Relaxed structures from a DFT study of F on O's site in a stack of amorphous SiO2 between Mo(110) electrodes with 1.8 more O per nm²

They can include metastable forms and reference structures, such as a clean host or a free molecule. Learned potentials proposed many of the starting structures, and made any amorphous part.

A periodic cell (FMo80O87Si42), relaxed in r2SCAN:
210
Lattice="10.3305 0 0 -0.961 10.8722 0 0.6395 -0.0669 28.3016" pbc="T T T"
Mo 0.295 2.472 0.006
Mo 8.056 3.061 0.035
Mo 5.35 3.756 0.039
Mo 2.83 4.269 0.022
Mo 5.128 6.411 0.008
Mo -0.214 7.744 -0.003
Mo -0.387 10.704 0.044
Mo 8.24 0.416 0.059
Mo 3.013 1.693 0.09
Mo 7.757 5.788 0.144
Mo 2.475 7.168 0.05
Mo 7.381 8.502 0.091
Mo 2.129 9.804 0.08
Mo 3.486 10.84 2.148
Mo 9.432 1.358 2.197
Mo 6.793 2.059 2.201
Mo 4.198 2.707 2.228
Mo 1.514 3.409 2.2
Mo 9.204 4.076 2.223
Mo 6.565 4.767 2.198
Mo 3.926 5.451 2.176
Mo 1.263 6.124 2.218
Mo 8.97 6.792 2.196
Mo 6.279 7.5 2.173
Mo 3.688 8.151 2.205
Mo 1.037 8.858 2.181
Mo 8.738 9.51 2.166
Mo 6.074 10.238 2.181
Mo 1.753 0.705 2.255
Mo 8.245 0.352 4.414
Mo 5.62 1.015 4.429
Mo 2.976 1.674 4.43
Mo 0.312 2.395 4.448
Mo 8.016 3.056 4.422
Mo 5.371 3.729 4.447
Mo 2.728 4.411 4.428
Mo 0.088 5.109 4.443
Mo 7.766 5.783 4.43
Mo 5.114 6.453 4.43
Mo 2.486 7.142 4.427
Mo -0.159 7.827 4.425
Mo 7.517 8.506 4.41
Mo 4.885 9.169 4.42
Mo 2.252 9.855 4.448
Mo -0.407 10.546 4.425
Mo 1.538 3.394 6.629
Mo 6.571 4.744 6.64
Mo 8.967 6.805 6.635
Mo 6.31 7.496 6.62
Mo 1.06 8.835 6.636
Mo 3.495 10.836 6.642
Mo 1.758 0.698 6.688
Mo 9.46 1.381 6.69
Mo 6.807 2.045 6.698
Mo 4.171 2.708 6.688
Mo 9.209 4.083 6.667
Mo 3.91 5.449 6.656
Mo 1.282 6.126 6.69
Mo 3.702 8.122 6.712
Mo 8.76 9.55 6.661
Mo 6.09 10.188 6.668
Mo 0.061 5.019 8.734
Mo 8.344 0.477 8.812
Mo 5.707 0.945 8.823
Mo 3.043 1.574 8.759
Mo 7.778 5.868 8.778
Mo 5.204 6.39 8.766
Mo 7.479 8.52 8.767
Mo 2.294 9.856 8.765
Mo 0.26 2.484 8.912
Mo 7.893 3.082 8.902
Mo 5.275 3.883 8.915
Mo 2.624 4.289 8.903
Mo 2.538 7.205 8.902
Mo -0.215 7.868 8.868
Mo -0.327 10.402 8.872
Mo 5.011 9.34 9.03
O 1.943 2.662 10.011
O 9.496 6.114 10.22
O 10.013 0.806 10.341
O 4.071 6.846 10.501
O 6.41 3.093 10.558
O 6.359 8.709 10.631
Si 1.203 8.756 10.798
Si 4.15 5.238 10.907
Si 7.906 8.645 11.229
O 2.579 4.957 11.395
Si 9.803 6.53 11.78
O 0.721 7.571 11.858
O 1.565 9.941 11.875
Si 9.712 0.617 11.952
Si 6.427 3.833 12.026
O 8.116 10.019 12.093
O 5.158 4.833 12.162
O 8.453 7.383 12.177
O 7.971 4.422 12.281
O 8.836 1.879 12.43
O 0.114 5.21 12.506
Si 1.646 4.672 12.686
O 0.641 0.658 12.935
O 1.649 3.089 13
O 3.857 9.962 13.035
O 6.64 2.82 13.327
Si 8.275 3.123 13.293
Si 2.267 10.183 13.294
F 6.201 8.913 13.622
O 2.964 0.835 13.839
Si 1.574 1.668 13.765
O 2.317 5.458 13.913
Si 4.882 9.525 14.2
O 1.788 9.119 14.443
O 9.14 3.415 14.628
O 6.169 -0.005 15.014
O 4.191 8.387 15.11
O 0.951 1.978 15.238
Si 2.228 5.373 15.518
O 5.181 2.491 15.584
Si 2.652 8.403 15.627
Si 10.311 3.179 15.773
Si 6.074 1.206 16.041
O 0.898 4.52 15.955
O 3.599 4.662 16.002
O 2.139 6.915 16.018
O 7.593 1.626 16.368
Si 4.775 3.723 16.56
O 6.175 4.508 16.909
O 2.618 9.348 16.936
O 9.663 2.753 17.213
O 5.192 6.875 17.367
O 5.434 0.726 17.45
Si 8.548 1.636 17.667
O 0.222 9.925 17.71
O 9.208 0.184 17.892
O 4.21 3.074 17.936
Si 6.342 5.787 17.888
O 7.9 6.223 18.082
Si 1.773 10.076 18.087
O 3.03 0.776 18.333
Si 4.43 1.558 18.427
Si 9.272 10.102 18.671
Si 4.404 6.742 18.818
O 2.844 6.274 18.891
O 8.652 8.623 18.868
O 7.692 1.89 19.041
O 0.139 6.652 19.098
Si 8.873 7.043 19.133
O 5.522 5.622 19.331
O 4.617 8.152 19.529
O 2.112 9.36 19.474
O 5.148 1.574 19.873
Si 1.542 6.324 19.899
Si 6.702 1.181 20.14
O 9.736 10.778 20.08
O 5.819 10.428 20.156
O 8.322 6.739 20.613
O 1.367 4.918 20.686
Si 5.136 9.079 20.731
Si 2.25 8.982 21.027
O 1.919 7.397 21.056
O 7.095 1.699 21.605
O 6.28 8.293 21.553
O 3.75 9.348 21.568
Si -0.262 10.573 21.661
Si 7.345 7.092 21.832
O 1.103 9.732 21.864
Si 1.255 4.381 22.206
O 6.549 5.771 22.246
O 8.745 9.831 22.233
O 10.256 3.45 22.355
O 0.967 1.06 22.488
O 2.511 3.396 22.6
O 8.23 7.496 23.127
Si 7.407 1.588 23.167
O 4.891 4.195 23.239
Si 10.344 2.103 23.273
O 1.24 5.611 23.269
O 8.964 1.277 23.429
Si 5.767 5.486 23.612
Si 8.414 9.024 23.596
O 7.235 3.047 23.8
Si 3.555 3.538 23.828
O 6.478 0.512 23.938
O 4.829 6.713 24.046
O 7.093 9.419 24.448
O 9.755 9.206 24.495
O 3.977 2.252 24.724
O 4.382 9.121 24.736
O 0.494 2.585 24.75
Si 1.768 5.671 24.822
O 2.947 4.57 24.908
O 6.775 5.257 24.887
Si 5.681 10.095 24.914
O 2.457 7.151 25.066
Si 7.236 3.751 25.232
Si 4.048 7.585 25.152
O 0.473 5.11 25.695
O 8.662 3.588 25.993
O 6.082 3.039 26.147
Si 10.382 3.491 26.068
Si 9.884 9.247 26.083
Si 4.496 2.361 26.297
O 5.734 10.466 26.496
O 4.634 7.399 26.693
O 9.284 7.87 26.739
O 9.122 10.53 26.739
O 1.044 9.346 26.783
O 2.487 5.545 27.217
Mo 5.535 9.055 28.144
Mo 6.202 0.841 28.239
Mo 0.788 5.106 28.273

A periodic cell (FMo80O87Si42), relaxed in r2SCAN:
210
Lattice="10.3305 0 0 -0.961 10.8722 0 0.6395 -0.0669 28.3016" pbc="T T T"
Mo 7.954 3.034 0.019
Mo 5.27 3.758 -0.001
Mo -0.444 10.721 0.006
Mo 8.172 0.418 0.053
Mo 2.952 1.713 0.064
Mo 7.648 5.791 0.104
Mo -0.231 7.643 0.103
Mo 3.85 5.45 2.111
Mo 6.227 7.496 2.101
Mo 3.62 8.154 2.143
Mo 0.978 8.857 2.144
Mo 8.667 9.487 2.116
Mo 6.019 10.201 2.092
Mo 3.412 10.843 2.106
Mo 1.683 0.687 2.204
Mo 9.359 1.34 2.181
Mo 6.719 2.054 2.16
Mo 4.122 2.714 2.173
Mo 1.443 3.415 2.157
Mo 9.138 4.062 2.191
Mo 6.497 4.758 2.163
Mo 1.221 6.107 2.19
Mo 8.906 6.775 2.156
Mo 8.178 0.335 4.368
Mo 5.546 0.999 4.365
Mo 2.896 1.681 4.373
Mo 0.251 2.382 4.411
Mo 7.944 3.043 4.386
Mo 5.291 3.733 4.4
Mo 2.659 4.406 4.374
Mo 0.017 5.105 4.407
Mo 7.694 5.771 4.382
Mo 5.045 6.455 4.364
Mo 2.412 7.142 4.374
Mo -0.229 7.817 4.389
Mo 7.458 8.491 4.352
Mo 4.816 9.163 4.353
Mo 2.166 9.853 4.38
Mo -0.465 10.535 4.404
Mo 4.377 0.005 6.537
Mo 6.253 7.491 6.548
Mo 6.734 2.039 6.628
Mo 4.088 2.713 6.619
Mo 1.479 3.39 6.593
Mo 9.127 4.072 6.614
Mo 6.489 4.729 6.592
Mo 3.819 5.459 6.593
Mo 8.874 6.812 6.628
Mo 3.612 8.162 6.606
Mo 0.971 8.802 6.624
Mo 8.669 9.53 6.628
Mo 6.028 10.171 6.589
Mo 1.684 0.687 6.653
Mo 9.387 1.365 6.653
Mo 1.205 6.127 6.652
Mo 5.081 6.432 8.625
Mo 5.563 0.964 8.679
Mo 2.975 1.596 8.747
Mo -0.032 4.996 8.663
Mo 7.699 5.862 8.714
Mo 2.216 9.867 8.691
Mo 8.206 0.422 8.762
Mo 7.841 3.051 8.822
Mo 7.359 8.489 8.828
Mo 4.786 9.214 8.753
Mo 0.193 2.511 8.859
Mo 5.243 3.883 8.875
Mo 2.609 4.31 8.86
Mo 2.41 7.056 8.945
Mo -0.299 7.967 8.909
Mo -0.46 10.441 8.874
O 1.878 2.727 9.986
O 9.342 5.947 10.213
O 9.801 0.913 10.288
O 4.081 6.965 10.414
O 6.579 3.336 10.53
Si 1.322 9.103 10.749
O 7.055 8.336 10.8
Si 4.385 5.38 10.863
O 1.075 7.366 10.86
Si 8.554 8.71 11.284
O 2.946 4.939 11.512
Si -0.178 6.441 11.535
Si 9.8 0.746 11.928
Si 6.661 4.064 11.988
O 5.51 5.195 12.069
O 8.491 10.071 12.195
O 8.26 4.44 12.285
O 0.496 5.223 12.341
O 9.21 7.53 12.269
O 1.229 9.526 12.316
O 0.919 1.107 12.488
O 8.818 1.78 12.67
Si 1.991 4.735 12.771
O 3.706 9.77 13.108
O 6.686 3.054 13.306
O 2.131 3.216 13.287
Si 8.339 3.166 13.358
F 6.152 8.881 13.49
Si 2.155 9.979 13.546
Si 1.706 1.727 13.738
O 2.897 0.661 13.989
O 2.398 5.68 14.003
Si 4.87 9.438 14.182
O 9.167 3.522 14.696
O 1.822 9.002 14.8
O 5.221 10.823 14.917
O 0.847 1.905 15.108
O 4.302 8.32 15.204
O 5.359 2.448 15.552
Si 2.354 5.333 15.583
Si 10.359 3.154 15.77
O 3.736 4.565 15.91
Si 2.819 8.284 15.869
Si 6.185 1.121 15.997
O 1.044 4.424 15.96
O 7.728 1.457 16.319
O 2.319 6.797 16.273
Si 4.914 3.669 16.519
O 6.272 4.495 16.917
O 9.73 2.702 17.21
O 2.861 9.189 17.198
O 5.523 0.661 17.398
O 5.185 6.801 17.514
Si 8.665 1.524 17.634
O 9.418 0.118 17.841
O 0.393 9.727 17.806
O 4.317 3.022 17.88
Si 6.375 5.722 17.969
O 3.099 0.751 18.224
O 7.925 6.179 18.168
Si 1.92 10.018 18.199
Si 4.513 1.503 18.362
Si 9.401 10.01 18.685
O 8.69 8.577 18.896
O 7.776 1.722 18.997
Si 4.428 6.598 18.977
O 2.869 6.139 19.078
O 0.179 6.622 19.156
Si 8.912 7.004 19.197
O 5.57 5.466 19.407
O 2.293 9.546 19.671
O 5.216 1.503 19.814
O 4.629 7.975 19.751
Si 1.539 6.314 20.035
Si 6.755 1.069 20.104
O -0.488 10.708 20.086
O 5.813 10.317 20.167
O 8.383 6.724 20.687
O 1.277 4.994 20.919
Si 5.171 8.999 20.858
O 1.902 7.461 21.117
Si 2.314 9.022 21.18
O 7.149 1.621 21.558
O 6.364 8.282 21.671
O 3.824 9.295 21.749
Si -0.226 10.565 21.683
Si 7.422 7.069 21.919
O 1.15 9.773 21.998
O 8.761 9.824 22.218
O 6.619 5.746 22.311
O 0.924 1.105 22.429
Si 1.194 4.444 22.436
O 10.185 3.508 22.527
O 2.44 3.4 22.695
Si 7.396 1.55 23.134
O 4.842 4.22 23.212
O 8.319 7.493 23.2
Si 10.321 2.086 23.303
O 8.943 1.258 23.468
Si 5.762 5.466 23.632
O 1.256 5.576 23.582
Si 8.436 9.049 23.604
O 7.155 3.009 23.747
O 6.462 0.479 23.903
Si 3.548 3.521 23.853
O 4.867 6.73 24.053
O 7.1 9.409 24.442
O 9.761 9.344 24.486
O 3.991 2.187 24.666
O 0.515 2.446 24.799
O 4.395 9.132 24.779
O 6.731 5.182 24.927
Si 5.7 10.097 24.913
O 3.032 4.491 25.034
O 2.5 7.161 25.125
Si 7.186 3.661 25.206
Si 1.85 5.608 25.172
Si 4.074 7.589 25.159
O 8.61 3.427 25.945
O 0.415 4.953 25.853
Si 10.021 9.211 26.048
O 6.036 2.95 26.131
Si 10.318 3.323 26.089
Si 4.446 2.291 26.253
O 5.797 10.498 26.489
O 9.645 7.734 26.618
O 1.111 9.785 26.587
O 4.664 7.381 26.698
O 8.882 10.086 26.906
O 2.357 5.606 27.058
Mo 5.431 9.089 28.143
Mo 6.132 0.849 28.198
Mo 0.673 5.003 28.185
Mo 8.125 8.411 28.196
Mo 2.687 9.727 28.24
Mo 0.852 2.351 28.298
Mo 3.341 4.243 28.273
Mo 5.754 6.337 28.252
Mo 3.039 7.169 28.274

A periodic cell (FMo80O87Si42), relaxed in r2SCAN:
210
Lattice="10.3305 0 0 -0.961 10.8722 0 0.6395 -0.0669 28.3016" pbc="T T T"
Mo 8.187 0.392 0.027
Mo 0.235 2.469 0
Mo 7.993 3.063 0.02
Mo 5.288 3.759 0.008
Mo 2.409 7.172 0.028
Mo 2.073 9.796 0.037
Mo -0.449 10.716 0.039
Mo 2.956 1.682 0.071
Mo 7.687 5.773 0.126
Mo 7.325 8.488 0.08
Mo 3.859 5.447 2.145
Mo 8.671 9.505 2.146
Mo 3.418 10.836 2.129
Mo 1.684 0.706 2.229
Mo 9.364 1.353 2.183
Mo 6.731 2.054 2.163
Mo 4.136 2.704 2.197
Mo 1.448 3.412 2.176
Mo 9.142 4.074 2.207
Mo 6.502 4.762 2.175
Mo 1.194 6.126 2.197
Mo 8.909 6.79 2.177
Mo 6.212 7.494 2.15
Mo 3.618 8.147 2.176
Mo 0.971 8.861 2.155
Mo 6.005 10.231 2.151
Mo 8.18 0.347 4.389
Mo 5.545 1.008 4.394
Mo 2.895 1.684 4.391
Mo 0.246 2.393 4.427
Mo 7.943 3.053 4.399
Mo 5.296 3.731 4.417
Mo 2.652 4.413 4.393
Mo 0.017 5.111 4.426
Mo 7.693 5.781 4.405
Mo 5.041 6.451 4.395
Mo 2.406 7.149 4.4
Mo -0.23 7.824 4.413
Mo 7.457 8.501 4.382
Mo 4.818 9.169 4.378
Mo 2.163 9.86 4.406
Mo -0.47 10.541 4.413
Mo 4.376 0.011 6.557
Mo 6.733 2.044 6.65
Mo 4.086 2.719 6.641
Mo 1.479 3.396 6.609
Mo 9.125 4.077 6.633
Mo 6.49 4.733 6.615
Mo 3.821 5.463 6.613
Mo 8.874 6.816 6.649
Mo 6.253 7.497 6.575
Mo 3.607 8.164 6.631
Mo 0.964 8.811 6.643
Mo 6.024 10.178 6.611
Mo 1.683 0.694 6.671
Mo 9.387 1.37 6.67
Mo 1.202 6.132 6.677
Mo 8.667 9.538 6.651
Mo 5.081 6.436 8.649
Mo 5.564 0.973 8.699
Mo -0.033 4.997 8.682
Mo 7.696 5.867 8.739
Mo 2.22 9.874 8.708
Mo 8.204 0.429 8.785
Mo 2.97 1.603 8.765
Mo 7.839 3.058 8.849
Mo 7.358 8.494 8.843
Mo 4.792 9.226 8.775
Mo 0.19 2.512 8.877
Mo 5.245 3.886 8.895
Mo 2.607 4.311 8.886
Mo -0.295 7.97 8.922
Mo -0.465 10.44 8.902
Mo 2.412 7.072 8.956
O 1.873 2.728 10.007
O 9.338 5.947 10.232
O 9.795 0.921 10.309
O 4.076 6.968 10.436
O 6.579 3.343 10.556
O 7.05 8.328 10.817
Si 1.31 9.114 10.759
Si 4.379 5.382 10.88
O 1.068 7.377 10.874
Si 8.544 8.719 11.302
O 2.93 4.936 11.506
Si -0.183 6.452 11.551
Si 9.79 0.751 11.947
Si 6.653 4.071 12.012
O 5.492 5.191 12.096
O 8.471 10.079 12.214
O 8.251 4.455 12.313
O 9.207 7.542 12.285
O 1.225 9.538 12.325
O 0.489 5.234 12.362
O 0.909 1.101 12.511
O 8.814 1.794 12.688
Si 1.985 4.736 12.774
O 3.706 9.783 13.114
O 6.683 3.06 13.33
O 2.119 3.218 13.293
Si 8.335 3.177 13.379
F 6.149 8.882 13.497
Si 2.155 9.992 13.551
Si 1.701 1.73 13.752
O 2.9 0.672 13.999
O 2.414 5.675 14.004
Si 4.868 9.442 14.187
O 9.166 3.529 14.717
O 1.815 9.015 14.803
O 5.222 10.82 14.933
O 0.847 1.909 15.126
O 4.293 8.323 15.202
O 5.363 2.437 15.565
Si 2.363 5.334 15.584
Si 10.361 3.16 15.785
O 3.744 4.568 15.92
Si 2.811 8.291 15.866
Si 6.193 1.114 16.016
O 1.051 4.427 15.968
O 7.737 1.445 16.341
O 2.314 6.802 16.264
Si 4.923 3.666 16.523
O 6.289 4.486 16.904
O 9.732 2.711 17.227
O 2.853 9.189 17.202
O 5.531 0.66 17.42
O 5.233 6.817 17.447
Si 8.667 1.535 17.66
O 0.389 9.744 17.825
O 9.423 0.135 17.899
O 4.329 3.026 17.889
Si 6.407 5.735 17.926
O 7.956 6.194 18.121
O 3.108 0.752 18.245
Si 1.92 10.021 18.209
Si 4.521 1.508 18.378
Si 9.411 10.02 18.727
Si 4.459 6.636 18.902
O 8.702 8.583 18.929
O 7.771 1.748 19.016
O 2.905 6.158 18.971
O 0.197 6.624 19.101
Si 8.931 7.001 19.173
O 5.597 5.514 19.366
O 4.637 8.023 19.663
O 2.28 9.535 19.679
O 5.216 1.519 19.834
Si 1.576 6.279 19.931
Si 6.755 1.089 20.124
O -0.465 10.702 20.135
O 5.816 10.337 20.184
O 1.34 4.887 20.718
O 8.401 6.671 20.657
Si 5.179 8.991 20.82
O 1.941 7.383 21.057
Si 2.322 8.952 21.165
O 7.152 1.637 21.578
O 6.376 8.248 21.6
O 3.833 9.231 21.73
Si -0.201 10.505 21.729
Si 7.417 7.029 21.872
O 1.151 9.658 22.013
Si 1.227 4.341 22.23
O 8.767 9.782 22.237
O 6.587 5.724 22.269
O 10.239 3.393 22.367
O 0.988 1.009 22.539
O 2.49 3.362 22.606
Si 7.416 1.541 23.151
O 4.864 4.181 23.218
O 8.291 7.44 23.172
Si 10.347 2.054 23.296
O 1.211 5.57 23.292
O 8.966 1.233 23.459
Si 5.757 5.454 23.611
Si 8.426 8.985 23.606
O 7.205 2.999 23.776
Si 3.539 3.514 23.824
O 6.477 0.46 23.902
O 4.827 6.692 24.034
O 7.093 9.371 24.444
O 9.765 9.216 24.494
O 3.965 2.223 24.706
O 4.377 9.096 24.742
O 0.499 2.556 24.763
Si 1.751 5.64 24.843
O 2.935 4.541 24.912
O 6.743 5.203 24.896
Si 5.683 10.062 24.902
O 2.443 7.128 25.046
Si 4.035 7.557 25.139
Si 7.209 3.693 25.215
O 0.44 5.081 25.703
O 8.638 3.531 25.965
O 6.063 2.977 26.137
Si 10.353 3.457 26.068
Si 9.859 9.271 26.081
Si 4.463 2.331 26.285
O 5.74 10.463 26.477
O 4.6 7.368 26.684
O 9.235 7.899 26.72
O 9.097 10.57 26.702
O 1.013 9.36 26.794
O 2.432 5.544 27.19
Mo 5.458 9.06 28.132
Mo 6.15 0.833 28.213
Mo 0.722 5.105 28.244
Mo 3.407 4.192 28.293
Mo 5.712 6.325 28.285
Mo 0.354 7.663 28.289

A periodic cell (FMo80O87Si42), relaxed in r2SCAN:
210
Lattice="10.3305 0 0 -0.961 10.8722 0 0.6395 -0.0669 28.3016" pbc="T T T"
Mo 7.971 3.073 0.025
Mo 5.271 3.795 0.008
Mo -0.436 10.746 0.009
Mo 8.195 0.461 0.062
Mo 2.966 1.735 0.076
Mo 7.65 5.824 0.109
Mo -0.231 7.683 0.101
Mo 4.38 0.003 2.097
Mo 3.861 5.489 2.115
Mo 6.237 7.533 2.104
Mo 3.627 8.185 2.135
Mo 0.988 8.891 2.138
Mo 8.675 9.526 2.123
Mo 6.023 10.238 2.091
Mo 1.689 0.73 2.2
Mo 9.37 1.378 2.187
Mo 6.726 2.088 2.165
Mo 4.141 2.754 2.174
Mo 1.454 3.451 2.157
Mo 9.144 4.097 2.195
Mo 6.51 4.801 2.166
Mo 1.225 6.137 2.184
Mo 8.912 6.813 2.158
Mo 4.818 9.201 4.337
Mo 8.183 0.377 4.364
Mo 5.554 1.039 4.364
Mo 2.908 1.717 4.371
Mo 0.252 2.415 4.417
Mo 7.946 3.091 4.391
Mo 5.306 3.774 4.412
Mo 2.669 4.446 4.373
Mo 0.026 5.142 4.408
Mo 7.699 5.807 4.4
Mo 5.065 6.484 4.368
Mo 2.425 7.183 4.377
Mo -0.224 7.85 4.39
Mo 7.462 8.53 4.362
Mo 2.174 9.894 4.354
Mo -0.451 10.562 4.397
Mo 4.376 0.042 6.536
Mo 1.688 0.717 6.637
Mo 9.406 1.416 6.611
Mo 6.744 2.084 6.641
Mo 4.091 2.763 6.611
Mo 1.494 3.427 6.581
Mo 9.131 4.11 6.636
Mo 6.504 4.784 6.637
Mo 3.833 5.501 6.606
Mo 1.223 6.142 6.64
Mo 6.239 7.536 6.566
Mo 3.604 8.184 6.563
Mo 0.985 8.842 6.612
Mo 8.648 9.582 6.647
Mo 6.025 10.22 6.591
Mo 8.879 6.851 6.651
Mo 5.456 1.09 8.667
Mo 2.958 1.641 8.74
Mo -0.012 4.997 8.673
Mo 5.084 6.518 8.674
Mo 2.244 9.896 8.681
Mo 8.166 0.488 8.821
Mo 0.179 2.491 8.845
Mo 7.849 3.018 8.836
Mo 7.715 5.997 8.815
Mo -0.172 7.967 8.771
Mo 4.82 9.269 8.772
Mo 5.244 3.921 8.888
Mo 2.605 4.344 8.854
Mo 2.454 7.129 8.937
Mo 7.426 8.527 8.865
Mo -0.477 10.442 8.883
O 1.859 2.751 9.983
O 6.24 9.957 9.967
O 9.842 0.921 10.309
O 9.295 5.782 10.265
O 6.636 3.456 10.521
O 4.03 6.95 10.481
Si 1.24 9.147 10.709
O 0.983 7.384 10.764
Si 4.353 5.364 10.882
Si 8.45 8.676 11.113
O 2.907 4.866 11.484
Si -0.222 6.444 11.502
Si 9.7 0.672 11.929
Si 6.653 4.1 12.021
O 5.464 5.19 12.109
O 8.263 10.007 12.069
O 9.142 7.566 12.158
O 1.233 9.464 12.303
O 8.238 4.474 12.383
O 0.487 5.305 12.382
O 0.779 0.867 12.645
O 8.761 1.78 12.621
Si 1.943 4.676 12.743
O 3.704 9.757 13.088
O 1.93 3.125 13.175
O 6.653 3.033 13.296
Si 8.308 3.14 13.375
F 6.121 8.816 13.428
Si 2.152 9.957 13.522
Si 1.636 1.644 13.749
O 2.899 0.649 13.944
O 2.465 5.534 13.992
Si 4.867 9.408 14.152
O 9.164 3.438 14.71
O 1.826 8.994 14.79
O 5.254 10.785 14.886
O 0.875 1.858 15.171
O 4.301 8.296 15.181
O 5.383 2.406 15.565
Si 2.369 5.267 15.581
Si 10.361 3.109 15.791
Si 2.817 8.247 15.844
Si 6.203 1.067 15.989
O 1.038 4.387 15.959
O 3.738 4.507 15.966
O 2.319 6.752 16.217
O 7.743 1.405 16.321
Si 4.937 3.618 16.545
O 6.287 4.46 16.936
O 9.724 2.675 17.234
O 2.852 9.114 17.2
O 5.534 0.585 17.381
O 5.202 6.776 17.502
Si 8.666 1.488 17.645
O 0.387 9.673 17.812
O 9.423 0.086 17.856
O 4.361 2.957 17.905
Si 6.385 5.698 17.976
O 3.105 0.695 18.185
O 7.934 6.158 18.179
Si 1.918 9.963 18.189
Si 4.527 1.425 18.351
Si 9.406 9.98 18.701
O 8.685 8.555 18.934
O 7.766 1.69 18.998
Si 4.439 6.598 18.965
O 2.879 6.144 19.063
O 0.187 6.61 19.158
Si 8.918 6.979 19.213
O 5.574 5.465 19.413
O 4.649 7.984 19.723
O 2.296 9.521 19.669
O 5.209 1.402 19.813
Si 1.552 6.301 20.028
Si 6.761 1.036 20.117
O -0.467 10.695 20.087
O 5.872 10.289 20.221
O 8.398 6.679 20.704
O 1.297 4.972 20.899
Si 5.191 8.967 20.866
O 1.914 7.439 21.12
Si 2.324 9.001 21.18
O 7.137 1.65 21.552
O 6.361 8.216 21.68
O 3.837 9.267 21.745
Si -0.215 10.549 21.687
Si 7.444 7.031 21.941
O 1.161 9.753 22.001
O 8.764 9.811 22.207
O 0.932 1.086 22.44
Si 1.201 4.428 22.417
O 6.668 5.702 22.361
O 10.191 3.493 22.506
O 2.443 3.382 22.688
Si 7.392 1.552 23.125
O 4.839 4.214 23.206
O 8.341 7.488 23.211
Si 10.322 2.077 23.295
O 8.939 1.253 23.45
O 1.258 5.566 23.558
Si 8.437 9.05 23.601
Si 5.768 5.443 23.657
O 7.152 2.998 23.771
Si 3.547 3.515 23.848
O 6.455 0.469 23.872
O 4.883 6.718 24.062
O 7.093 9.406 24.429
O 9.755 9.372 24.484
O 3.996 2.187 24.668
O 0.507 2.452 24.792
O 4.39 9.126 24.751
Si 5.69 10.095 24.89
O 3.024 4.487 25.026
O 6.696 5.144 24.979
Si 1.847 5.61 25.148
O 2.503 7.157 25.103
Si 7.184 3.63 25.237
Si 4.076 7.588 25.151
O 0.417 4.967 25.838
O 8.619 3.427 25.959
Si 10.019 9.25 26.047
Si 10.331 3.334 26.087
O 6.055 2.882 26.168
Si 4.429 2.291 26.257
O 5.765 10.511 26.461
O 9.644 7.772 26.619
O 1.111 9.824 26.575
O 4.657 7.407 26.698
O 8.882 10.127 26.904
O 2.365 5.621 27.051
Mo 5.453 9.129 28.14
Mo 6.174 0.895 28.17
Mo 0.685 5.039 28.182
Mo 5.75 6.363 28.248
Mo 8.121 8.448 28.198
Mo 2.689 9.76 28.237
Mo 0.864 2.389 28.296
Mo 3.345 4.269 28.269
Mo 3.03 7.191 28.27
